Relaxed surfaces of InCuPt2 (P4/mmm)

Miller indices refer to the conventional cell with roughly a = 4.1 Å, c = 3.7 Å. A slab's termination, or an adsorbate's site, needn't be the most stable one. Unless it was free, the lattice is the bulk crystal's, which may come from another functional.

A (111) slab with H added as an adsorbate (Cu4HIn4Pt8), relaxed in r2SCAN with the first 8 atoms held:
17
Lattice="5.53 0 0 2.5763 4.8932 0 0 0 21.1752" pbc="T T F"
In 8.021 4.842 5.682
Cu 4.012 2.422 5.999
Pt 6.771 2.369 6.048
Pt 5.251 4.888 6.048
Cu 1.453 0.877 8.231
Pt 4.277 0.892 8.18
Pt 2.782 3.369 8.18
In 5.537 3.342 8.254
In 2.932 1.77 10.419
Pt 5.697 1.755 10.495
Pt 4.207 4.224 10.495
Cu 7.029 4.243 10.457
Pt 3.262 0.242 12.69
Cu 4.527 2.733 12.689
Pt 1.733 2.774 12.69
In 0.48 0.29 12.973
H 3.024 1.826 13.515
